Relaxed surfaces of O3La8Al2Ba2As2 (I4/mmm)

Miller indices refer to the conventional cell with roughly a = 5.0 Å, c = 37.0 Å. A slab's termination, or an adsorbate's site, needn't be the most stable one. Unless it was free, the lattice is the bulk crystal's, which may come from another functional.

A (001) slab with Al2Ba2La8O3 beyond the crystal's formula (8 Al, 6 As, 8 Ba, 32 La and 12 O atoms), relaxed in r2SCAN+rVV10:
66
Lattice="4.9696 0 0 0 9.9393 0 0 0 50.1383" pbc="T T F"
Ba 0 5.213 7.986
Ba 0 9.697 7.986
As 2.485 7.455 8.76
O 0 0.004 10.7
O 0 4.967 10.7
La 0 2.485 10.825
La 2.485 4.988 10.925
La 0 7.455 10.944
La 2.485 9.922 10.925
La 0 0.015 13.343
Al 2.485 2.485 13.278
La 0 4.955 13.343
Al 2.485 7.455 13.334
O 0 0.001 15.847
La 2.485 0.01 15.846
O 0 4.968 15.847
La 2.485 4.96 15.846
La 0 7.455 15.831
La 0 2.485 15.88
La 0 4.972 18.349
La 0 9.936 18.349
Al 2.485 2.484 18.383
Al 2.485 7.454 18.38
La 0 7.454 20.848
La 0 2.484 20.856
La 2.485 4.972 20.851
La 2.485 9.936 20.852
O 0 -0.001 20.954
O 0 4.97 20.956
As 2.485 2.485 23.006
As 2.485 7.453 23.01
Ba 0 4.973 23.8
Ba 0 9.935 23.798
Ba 2.485 2.482 26.338
Ba 2.485 7.459 26.34
As 0 0.001 27.128
As 0 4.97 27.133
O 2.485 2.485 29.182
O 2.485 7.455 29.184
La 2.485 0.001 29.29
La 0 2.483 29.287
La 2.485 4.97 29.282
La 0 7.458 29.286
Al 0 0 31.758
La 2.485 2.482 31.789
Al 0 4.97 31.755
La 2.485 7.458 31.79
La 2.485 0 34.307
La 0 2.495 34.292
O 2.485 2.486 34.291
La 2.485 4.97 34.259
La 0 7.445 34.292
O 2.485 7.453 34.291
Al 0 0 36.805
La 2.485 2.5 36.796
La 2.485 7.439 36.796
Al 0 4.969 36.86
La 2.485 0 39.194
La 0 2.467 39.213
La 0 7.472 39.213
La 2.485 4.969 39.314
O 2.485 2.488 39.438
O 2.485 7.451 39.438
As 0 0 41.378
Ba 2.485 2.241 42.152
Ba 2.485 7.697 42.152

A (001) slab with Ba2 beyond the crystal's formula (2 Al, 2 As, 4 Ba, 8 La and 3 O atoms), relaxed in r2SCAN+rVV10:
19
Lattice="4.9696 0 0 0 4.9696 0 0 0 36.7973" pbc="T T F"
Ba 0 0 8.01
Ba 2.485 2.485 10.479
As 0 0 11.246
O 2.485 2.485 13.294
La 2.485 0 13.394
La 0 2.485 13.394
Al 0 0 15.871
La 2.485 2.485 15.896
La 2.485 0 18.399
La 0 2.485 18.399
O 2.485 2.485 18.399
Al 0 0 20.927
La 2.485 2.485 20.901
La 2.485 0 23.403
La 0 2.485 23.403
O 2.485 2.485 23.503
As 0 0 25.551
Ba 2.485 2.485 26.318
Ba 0 0 28.787

A (001) slab with Al2Ba4La8O3 beyond the crystal's formula (8 Al, 6 As, 10 Ba, 32 La and 12 O atoms), relaxed in r2SCAN+rVV10:
68
Lattice="4.9696 0 0 0 9.9393 0 0 0 55.2424" pbc="T T F"
Ba 0 0 9.409
Ba 2.485 2.974 10.492
Ba 2.485 6.965 10.493
As 0 4.97 11.492
La 2.485 0 13.005
O 2.485 2.468 13.257
O 2.485 7.471 13.257
La 0 2.476 13.445
La 0 7.463 13.445
La 2.485 4.97 13.575
Al 0 0 15.881
La 2.485 2.366 15.871
Al 0 4.97 15.931
La 2.485 7.573 15.871
La 2.485 4.97 18.337
La 0 2.464 18.379
O 2.485 2.484 18.376
La 0 7.476 18.379
O 2.485 7.456 18.377
La 2.485 0 18.501
La 2.485 2.499 20.887
Al 0 4.97 20.935
La 2.485 7.441 20.887
Al 0 0 20.953
La 2.485 0 23.406
La 0 2.488 23.396
La 2.485 4.97 23.39
La 0 7.451 23.396
O 2.485 2.484 23.501
O 2.485 7.456 23.501
As 0 0 25.561
As 0 4.969 25.563
Ba 2.485 7.451 26.348
Ba 2.485 2.488 26.35
Ba 0 4.973 28.894
Ba 0 9.936 28.892
As 2.485 2.485 29.681
As 2.485 7.455 29.679
O 0 0.001 31.741
O 0 4.968 31.742
La 0 2.484 31.837
La 2.485 4.973 31.846
La 2.485 9.937 31.847
La 0 7.454 31.853
Al 2.485 2.485 34.289
Al 2.485 7.454 34.308
La 0 4.983 34.356
La 0 9.925 34.356
La 0 2.484 36.742
O 0 0.001 36.866
La 2.485 0.021 36.863
La 2.485 4.948 36.863
O 0 4.968 36.866
La 0 7.454 36.906
Al 2.485 7.454 39.312
La 0 0.119 39.371
Al 2.485 2.485 39.362
La 0 4.851 39.371
La 0 7.455 41.668
La 2.485 0.009 41.798
La 2.485 4.961 41.797
O 0 0.016 41.985
O 0 4.953 41.985
La 0 2.485 42.237
As 2.485 7.455 43.75
Ba 0 5.459 44.75
Ba 0 9.45 44.75
Ba 2.485 2.485 45.834

A (001) slab (2 Al, 2 As, 2 Ba, 8 La and 3 O atoms), relaxed in r2SCAN+rVV10:
17
Lattice="4.9696 0 0 0 4.9696 0 0 0 31.6931" pbc="T T F"
Ba 0 0 7.957
As 2.485 2.485 8.718
O 0 0 10.687
La 2.485 0 10.862
La 0 2.485 10.862
La 0 0 13.343
Al 2.485 2.485 13.32
O 0 0 15.847
La 2.485 0 15.847
La 0 2.485 15.847
La 0 0 18.35
Al 2.485 2.485 18.373
La 2.485 0 20.832
La 0 2.485 20.832
O 0 0 21.006
As 2.485 2.485 22.975
Ba 0 0 23.736

A (001) slab with Ba2 beyond the crystal's formula (4 Al, 4 As, 6 Ba, 16 La and 6 O atoms), relaxed in r2SCAN+rVV10:
36
Lattice="4.9696 0 0 0 9.9393 0 0 0 36.7973" pbc="T T F"
Ba 0 0 8.103
Ba 2.485 2.669 10.478
Ba 2.485 7.271 10.478
As 0 0 11.238
As 0 4.97 11.325
La 2.485 0 13.338
O 2.485 2.478 13.264
O 2.485 7.461 13.264
La 0 2.489 13.412
La 0 7.45 13.412
La 2.485 4.97 13.459
Al 0 0 15.861
La 2.485 2.468 15.897
Al 0 4.97 15.887
La 2.485 7.471 15.897
La 2.485 0 18.41
La 0 2.485 18.399
O 2.485 2.485 18.399
La 2.485 4.97 18.387
La 0 7.454 18.399
O 2.485 7.454 18.399
Al 0 0 20.91
La 2.485 2.502 20.901
Al 0 4.97 20.937
La 2.485 7.437 20.901
La 2.485 0 23.338
La 0 2.48 23.385
La 0 7.459 23.385
O 2.485 2.492 23.533
La 2.485 4.97 23.459
O 2.485 7.448 23.533
As 0 0 25.472
As 0 4.97 25.559
Ba 2.485 2.301 26.32
Ba 2.485 7.638 26.32
Ba 0 4.97 28.694
